Relaxed structures: P6/mmm YSi2(11-20) on Pnma Sr3GeO(100)

5 cells of YSi2(11-20) on 2 of Sr3GeO(100), with [1-100] along [001]; the film is strained by +1.3% and +1.2% in the plane and −1.2% along its normal. The learned potential PET-MAD placed the film on the substrate, for up to three pairs of terminations. DFT then relaxed up to 6 Å on each side of the interface, with the rest of the substrate held and the rest of the film rigid, and the same atoms of each slab alone.

The interface (28 Ge, 28 O, 60 Si, 84 Sr and 30 Y atoms), relaxed in r2SCAN+rVV10:
230
Lattice="7.1282 0 0 0 20.1371 0 0 0 50.4" pbc="T T F"
Sr 1.279 0.061 7.007
Sr 1.278 4.978 7.005
Sr 1.279 10.13 7.007
Sr 1.278 15.047 7.005
Sr 3.939 2.519 8.082
Sr 3.939 12.588 8.082
O 3.374 0.057 8.303
O 3.373 4.974 8.3
Sr 3.493 7.553 8.335
O 3.374 10.126 8.303
O 3.373 15.043 8.3
Sr 3.493 17.622 8.335
Ge 0.22 7.553 8.425
Ge 0.22 17.622 8.425
Ge 0.11 2.516 8.532
Ge 0.11 12.584 8.532
Sr 5.58 5.208 9.756
Sr 5.577 9.895 9.757
Sr 5.58 15.276 9.756
Sr 5.577 19.963 9.757
Sr 2.047 0.258 10.369
Sr 2.046 4.777 10.367
Sr 2.047 10.327 10.369
Sr 2.046 14.846 10.367
Ge 3.642 7.553 11.72
Ge 3.642 17.621 11.72
Sr 6.74 2.518 11.849
Sr 0.336 7.552 11.831
Sr 6.74 12.586 11.849
Sr 0.336 17.621 11.831
O 7.118 0.014 11.858
O 7.119 5.019 11.856
O 7.118 10.082 11.858
O 7.119 15.087 11.856
Ge 3.582 2.519 12.032
Ge 3.582 12.587 12.032
Sr 5.174 5.329 13.454
Sr 5.174 9.774 13.454
Sr 5.174 15.397 13.454
Sr 5.174 19.843 13.454
Sr 1.61 0.295 13.795
Sr 1.61 4.74 13.795
Sr 1.61 10.363 13.795
Sr 1.61 14.808 13.795
Ge 7.101 7.551 15.286
Ge 7.101 17.62 15.286
O 3.564 0 15.404
Sr 3.969 2.517 15.359
O 3.564 5.034 15.404
Sr 3.159 7.551 15.449
O 3.564 10.069 15.404
Sr 3.969 12.586 15.359
O 3.564 15.103 15.404
Sr 3.159 17.62 15.449
Ge 0.027 2.517 15.521
Ge 0.027 12.586 15.521
Sr 5.518 5.329 17.012
Sr 5.518 9.774 17.012
Sr 5.518 15.397 17.012
Sr 5.518 19.843 17.012
Sr 1.954 0.295 17.354
Sr 1.954 4.74 17.354
Sr 1.954 10.363 17.354
Sr 1.954 14.808 17.354
Ge 3.591 7.551 18.845
Ge 3.591 17.62 18.845
Sr 6.723 2.517 18.917
Sr 6.723 12.586 18.917
O 0 0 18.962
O 0 5.034 18.962
Sr 0.405 7.551 19.007
O 0 10.069 18.962
O 0 15.103 18.962
Sr 0.405 17.62 19.007
Ge 3.537 2.517 19.079
Ge 3.537 12.586 19.079
Sr 5.174 5.329 20.57
Sr 5.174 9.774 20.57
Sr 5.174 15.397 20.57
Sr 5.174 19.843 20.57
Sr 1.61 0.295 20.912
Sr 1.61 4.74 20.912
Sr 1.61 10.363 20.912
Sr 1.61 14.808 20.912
Ge 7.101 7.551 22.403
Ge 7.101 17.62 22.403
O 3.564 0 22.52
Sr 3.969 2.517 22.475
O 3.564 5.034 22.52
O 3.564 10.069 22.52
Sr 3.969 12.586 22.475
O 3.564 15.103 22.52
Ge 0.027 2.517 22.637
Sr 3.159 7.551 22.565
Ge 0.027 12.586 22.637
Sr 3.159 17.62 22.565
Sr 5.518 5.329 24.128
Sr 5.518 9.774 24.128
Sr 5.518 15.397 24.128
Sr 5.518 19.843 24.128
Sr 1.954 0.295 24.47
Sr 1.954 4.74 24.47
Sr 1.954 10.363 24.47
Sr 1.954 14.808 24.47
Ge 3.573 7.514 25.873
Ge 3.563 17.647 25.881
O 0.003 0.001 26.018
Sr 6.785 2.517 26.033
O 0.007 5.03 26.028
Sr 0.374 7.561 26.081
O 0.012 10.066 26.061
Sr 6.827 12.587 26.143
O 0.01 15.107 26.064
Sr 0.362 17.61 26.052
Ge 3.521 2.513 26.154
Ge 3.534 12.591 26.21
Sr 5.033 9.809 27.542
Sr 5.084 5.226 27.617
Sr 5.058 15.371 27.597
Sr 5.081 19.937 27.621
Sr 1.539 0.161 28.076
Sr 1.546 4.855 28.105
Sr 1.583 10.239 28.275
Sr 1.566 14.955 28.254
Ge 7.029 7.398 29.328
Ge 6.996 17.756 29.288
Ge 6.876 2.482 29.424
O 3.586 0.006 29.522
O 3.607 4.995 29.523
O 3.691 9.921 29.507
O 3.665 15.265 29.544
Sr 3.374 2.491 29.756
Ge 7.028 12.619 29.764
Sr 3.145 7.428 29.919
Sr 3.713 12.635 29.93
Sr 3.068 17.742 29.899
Sr 5.732 9.698 30.853
Sr 5.614 4.854 31.036
Sr 5.647 15.619 31
Sr 5.592 0.066 31.056
Si 6.625 2.392 33.127
Si 4.148 2.382 33.175
Si 4.097 18.297 33.225
Si 4.065 6.562 33.273
Si 4.02 14.239 33.343
Si 6.568 18.283 33.291
Si 6.526 6.588 33.359
Si 4.01 10.542 33.36
Y 1.719 0.299 33.51
Y 1.714 4.422 33.512
Si 6.438 10.544 33.55
Y 1.582 12.4 33.466
Si 6.446 14.221 33.475
Y 1.646 8.467 33.586
Y 1.678 16.357 33.573
Si 2.91 2.352 35.229
Y 5.303 0.325 35.259
Si 0.515 2.351 35.297
Y 5.296 4.378 35.279
Si 2.892 6.393 35.307
Si 2.902 18.437 35.271
Si 0.52 6.388 35.386
Y 5.251 8.426 35.397
Si 2.882 10.425 35.38
Si 0.513 14.421 35.437
Si 2.878 14.402 35.365
Y 5.269 16.406 35.359
Si 0.525 18.439 35.36
Si 0.528 10.411 35.477
Y 5.231 12.416 35.488
Y 1.697 0.343 37.337
Si 4.077 2.347 37.304
Si 6.434 2.349 37.323
Y 1.698 4.347 37.344
Si 4.085 6.364 37.344
Si 4.081 18.469 37.325
Si 6.424 6.383 37.371
Y 1.704 8.38 37.389
Si 4.082 10.399 37.389
Si 6.412 10.406 37.42
Y 1.698 12.422 37.404
Si 4.085 14.444 37.378
Si 6.423 14.428 37.405
Y 1.704 16.453 37.374
Si 6.423 18.451 37.354
Y 5.265 0.335 39.33
Si 2.868 2.345 39.338
Si 0.533 2.351 39.336
Y 5.265 4.362 39.33
Si 0.533 6.379 39.336
Si 2.868 6.373 39.338
Y 5.265 8.389 39.33
Si 0.533 10.406 39.336
Si 2.868 10.4 39.338
Y 5.265 12.417 39.33
Si 0.533 14.434 39.336
Si 2.868 14.428 39.338
Y 5.265 16.444 39.33
Si 0.533 18.461 39.336
Si 2.868 18.455 39.338
Si 6.48 2.346 41.335
Si 4.053 2.351 41.335
Si 4.053 6.379 41.335
Si 6.48 6.374 41.335
Si 4.053 10.406 41.335
Si 6.48 10.401 41.335
Si 4.053 14.434 41.335
Si 6.48 14.428 41.335
Si 4.053 18.461 41.335
Si 6.48 18.456 41.335
Y 1.701 0.332 41.378
Y 1.701 4.36 41.378
Y 1.701 8.387 41.378
Y 1.701 12.415 41.378
Y 1.701 16.442 41.378
Y 5.263 0.335 43.13
Y 5.263 4.363 43.13
Y 5.263 8.39 43.13
Y 5.263 12.418 43.13
Y 5.263 16.445 43.13
Si 0.462 2.342 43.405
Si 2.941 2.348 43.403
Si 0.462 6.37 43.405
Si 2.941 6.375 43.403
Si 0.462 10.397 43.405
Si 2.941 10.402 43.403
Si 0.462 14.425 43.405
Si 2.941 14.43 43.403
Si 0.462 18.452 43.405
Si 2.941 18.457 43.403

The strained slab of P6/mmm YSi2(11-20) alone (60 Si and 30 Y atoms), relaxed in r2SCAN+rVV10:
90
Lattice="7.1282 0 0 0 20.1371 0 0 0 24" pbc="T T F"
Si 4.029 2.346 6.958
Si 6.481 2.345 6.958
Si 4.029 6.374 6.958
Si 6.481 6.373 6.958
Si 4.029 10.401 6.958
Si 6.481 10.4 6.958
Si 4.029 14.429 6.958
Si 6.481 14.428 6.958
Si 4.029 18.456 6.958
Si 6.481 18.455 6.958
Y 1.69 0.332 7.194
Y 1.69 4.36 7.194
Y 1.69 8.387 7.194
Y 1.69 12.415 7.194
Y 1.69 16.442 7.194
Y 5.254 0.332 8.988
Si 0.494 2.346 9.008
Si 2.886 2.345 9.007
Y 5.254 4.359 8.988
Si 0.494 6.374 9.008
Si 2.886 6.373 9.007
Y 5.254 8.387 8.988
Si 0.494 10.401 9.008
Si 2.886 10.4 9.007
Y 5.254 12.414 8.988
Si 0.494 14.428 9.008
Si 2.886 14.428 9.007
Y 5.254 16.442 8.988
Si 0.494 18.456 9.008
Si 2.886 18.455 9.007
Y 1.689 0.332 11.028
Si 4.08 2.347 11.015
Si 6.422 2.344 11.013
Y 1.688 4.359 11.028
Si 4.08 6.374 11.015
Si 6.422 6.372 11.013
Y 1.689 8.387 11.028
Si 4.08 10.402 11.015
Si 6.422 10.399 11.013
Y 1.688 12.414 11.028
Si 4.08 14.429 11.015
Si 6.422 14.427 11.013
Y 1.688 16.442 11.028
Si 4.08 18.457 11.015
Si 6.422 18.454 11.013
Y 5.252 0.332 12.981
Si 0.52 2.349 12.986
Si 2.855 2.343 12.989
Y 5.252 4.36 12.981
Si 0.52 6.376 12.986
Si 2.855 6.37 12.989
Y 5.252 8.387 12.981
Si 0.52 10.404 12.986
Si 2.855 10.398 12.989
Y 5.252 12.415 12.981
Si 0.52 14.431 12.986
Si 2.855 14.425 12.989
Y 5.252 16.442 12.981
Si 0.52 18.459 12.986
Si 2.855 18.453 12.989
Y 1.688 0.33 15.029
Si 4.04 2.349 14.986
Si 6.467 2.344 14.986
Y 1.688 4.357 15.029
Si 4.04 6.377 14.986
Si 6.467 6.371 14.986
Y 1.688 8.385 15.029
Si 4.04 10.404 14.986
Si 6.467 10.399 14.986
Y 1.688 12.412 15.029
Si 4.04 14.431 14.986
Si 6.467 14.426 14.986
Y 1.688 16.44 15.029
Si 4.04 18.459 14.986
Si 6.467 18.454 14.986
Y 5.25 0.333 16.78
Y 5.25 4.36 16.78
Y 5.25 8.388 16.78
Y 5.25 12.415 16.78
Y 5.25 16.443 16.78
Si 0.449 2.34 17.056
Si 2.928 2.345 17.054
Si 0.449 6.367 17.056
Si 2.928 6.373 17.054
Si 0.449 10.395 17.056
Si 2.928 10.4 17.054
Si 0.449 14.422 17.056
Si 2.928 14.428 17.054
Si 0.449 18.45 17.056
Si 2.928 18.455 17.054

The interface (28 Ge, 28 O, 60 Si, 84 Sr and 30 Y atoms), relaxed in r2SCAN+rVV10:
230
Lattice="7.1282 0 0 0 20.1371 0 0 0 50.4" pbc="T T F"
Sr 6.179 5.039 6.994
Sr 6.179 15.108 6.994
Sr 1.11 0.029 7.051
Sr 1.11 10.097 7.051
Sr 3.781 2.507 8.211
O 4.014 5.009 8.227
Sr 3.358 7.479 8.19
Sr 3.781 12.576 8.211
O 4.014 15.078 8.227
Sr 3.358 17.548 8.19
O 3.233 10.053 8.3
O 3.233 20.122 8.3
Ge 0.01 2.479 8.544
Ge 0.103 7.492 8.515
Ge 0.01 12.548 8.544
Ge 0.103 17.561 8.515
Sr 5.468 9.826 9.81
Sr 5.468 19.894 9.81
Sr 1.79 4.812 10.057
Sr 1.79 14.88 10.057
Sr 5.325 5.294 10.224
Sr 5.325 15.362 10.224
Sr 1.973 0.207 10.387
Sr 1.973 10.275 10.387
Ge 3.589 7.576 11.795
Ge 3.589 17.645 11.795
Sr 6.764 2.494 11.861
O 0.009 5.019 11.924
Sr 0.384 7.553 11.927
O 7.096 10.065 11.916
Sr 6.764 12.562 11.861
O 0.009 15.087 11.924
Sr 0.384 17.622 11.927
O 7.096 20.133 11.916
Ge 3.527 2.583 11.982
Ge 3.527 12.651 11.982
Sr 5.174 5.329 13.504
Sr 5.174 9.774 13.504
Sr 5.174 15.397 13.504
Sr 5.174 19.843 13.504
Sr 1.61 0.295 13.846
Sr 1.61 4.74 13.846
Sr 1.61 10.363 13.846
Sr 1.61 14.808 13.846
Ge 7.101 7.551 15.337
Ge 7.101 17.62 15.337
Sr 3.969 2.517 15.409
Sr 3.969 12.586 15.409
O 3.564 0 15.454
O 3.564 5.034 15.454
Sr 3.159 7.551 15.499
O 3.564 10.069 15.454
O 3.564 15.103 15.454
Sr 3.159 17.62 15.499
Ge 0.027 2.517 15.571
Ge 0.027 12.586 15.571
Sr 5.518 5.329 17.062
Sr 5.518 9.774 17.062
Sr 5.518 15.397 17.062
Sr 5.518 19.843 17.062
Sr 1.954 0.295 17.404
Sr 1.954 4.74 17.404
Sr 1.954 10.363 17.404
Sr 1.954 14.808 17.404
Ge 3.591 7.551 18.895
Ge 3.591 17.62 18.895
O 0 0 19.012
Sr 6.723 2.517 18.967
O 0 5.034 19.012
O 0 10.069 19.012
Sr 6.723 12.586 18.967
O 0 15.103 19.012
Ge 3.537 2.517 19.129
Sr 0.405 7.551 19.057
Ge 3.537 12.586 19.129
Sr 0.405 17.62 19.057
Sr 5.174 5.329 20.62
Sr 5.174 9.774 20.62
Sr 5.174 15.397 20.62
Sr 5.174 19.843 20.62
Sr 1.61 0.295 20.962
Sr 1.61 4.74 20.962
Sr 1.61 10.363 20.962
Sr 1.61 14.808 20.962
Sr 3.969 2.517 22.526
Ge 7.101 7.551 22.453
Sr 3.969 12.586 22.526
Ge 7.101 17.62 22.453
O 3.564 0 22.57
O 3.564 5.034 22.57
Sr 3.159 7.551 22.615
O 3.564 10.069 22.57
O 3.564 15.103 22.57
Sr 3.159 17.62 22.615
Ge 0.027 2.517 22.688
Ge 0.027 12.586 22.688
Sr 5.518 5.329 24.179
Sr 5.518 9.774 24.179
Sr 5.518 15.397 24.179
Sr 5.518 19.843 24.179
Sr 1.954 0.295 24.521
Sr 1.954 4.74 24.521
Sr 1.954 10.363 24.521
Sr 1.954 14.808 24.521
Ge 3.58 7.532 25.922
Ge 3.618 17.553 25.985
Sr 6.839 2.501 26.125
O 0.009 5.05 26.07
Sr 0.36 7.618 26.141
O 0.003 10.084 26.093
Ge 3.602 12.563 26.076
Sr 6.774 12.572 26.12
O 0.044 15.109 26.116
O 0.018 20.114 26.105
Ge 3.545 2.516 26.185
Sr 0.364 17.61 26.187
Sr 5.084 5.235 27.66
Sr 5.074 9.888 27.706
Sr 5.063 19.955 27.652
Sr 1.958 14.729 27.808
Sr 5.315 15.347 27.976
Sr 1.532 4.935 28.089
Sr 1.566 0.06 28.297
Sr 1.668 10.399 28.413
Ge 6.938 7.494 29.383
Ge 6.931 2.655 29.466
O 3.567 5.035 29.533
Ge 6.963 12.678 29.537
O 3.665 0.073 29.592
O 3.618 9.672 29.574
Ge 6.998 17.8 29.582
O 3.331 15.254 29.678
Sr 3.281 2.601 29.793
Sr 2.952 7.419 29.94
Sr 3.569 17.664 30.248
Sr 0.973 15.241 30.833
Sr 4.215 13.354 30.884
Sr 5.603 0.405 31.042
Sr 5.489 5.113 31.097
Sr 5.428 9.621 31.09
Si 6.233 3.008 33.318
Si 3.795 3.055 33.26
Si 3.783 7.18 33.267
Si 6.223 7.214 33.349
Si 3.494 15.302 33.347
Si 5.968 15.254 33.35
Si 3.638 11.2 33.386
Si 3.667 19.203 33.384
Si 6.064 11.302 33.491
Y 1.363 1.087 33.59
Y 1.384 5.127 33.575
Y 1.341 9.176 33.605
Y 1.21 13.132 33.633
Si 6.071 19.092 33.554
Y 1.209 17.298 33.662
Si 2.57 3.118 35.311
Y 4.95 5.128 35.341
Si 2.561 7.144 35.315
Y 4.922 1.115 35.406
Si 0.183 3.128 35.413
Si 0.183 7.142 35.423
Y 4.907 9.16 35.399
Si 2.491 11.168 35.418
Y 4.804 13.212 35.417
Si 0.038 15.201 35.378
Si 2.423 15.198 35.431
Si 2.515 19.244 35.417
Si 0.128 11.145 35.469
Y 4.816 17.204 35.455
Si 0.154 19.281 35.504
Y 1.337 1.135 37.425
Si 3.705 3.136 37.383
Si 6.054 3.12 37.4
Y 1.331 5.133 37.399
Si 3.703 7.136 37.382
Si 6.047 7.146 37.404
Y 1.329 9.145 37.42
Si 3.707 11.167 37.417
Si 6.037 11.186 37.439
Y 1.293 13.185 37.434
Si 3.708 15.204 37.413
Si 6.052 15.199 37.426
Y 1.3 17.219 37.438
Si 3.711 19.253 37.425
Si 6.037 19.224 37.451
Y 4.883 1.109 39.38
Si 0.15 3.125 39.386
Si 2.486 3.119 39.388
Y 4.883 5.136 39.38
Si 2.486 7.147 39.388
Si 0.15 7.153 39.386
Y 4.883 9.164 39.38
Si 0.15 11.18 39.386
Si 2.486 11.174 39.388
Y 4.883 13.191 39.38
Si 0.15 15.208 39.386
Si 2.486 15.202 39.388
Y 4.883 17.218 39.38
Si 0.15 19.235 39.386
Si 2.486 19.229 39.388
Y 1.319 1.107 41.428
Si 3.671 3.126 41.385
Si 6.098 3.12 41.385
Y 1.319 5.134 41.428
Si 6.098 7.148 41.385
Si 3.671 7.153 41.385
Y 1.319 9.161 41.428
Si 3.671 11.18 41.385
Si 6.098 11.175 41.385
Y 1.319 13.189 41.428
Si 3.671 15.208 41.385
Si 6.098 15.203 41.385
Y 1.319 17.216 41.428
Si 3.671 19.235 41.385
Si 6.098 19.23 41.385
Y 4.881 1.109 43.18
Y 4.881 5.137 43.18
Y 4.881 9.164 43.18
Y 4.881 13.192 43.18
Y 4.881 17.219 43.18
Si 0.08 3.116 43.455
Si 2.559 3.122 43.453
Si 0.08 7.144 43.455
Si 2.559 7.149 43.453
Si 0.08 11.171 43.455
Si 2.559 11.177 43.453
Si 0.08 15.199 43.455
Si 2.559 15.204 43.453
Si 0.08 19.226 43.455
Si 2.559 19.231 43.453
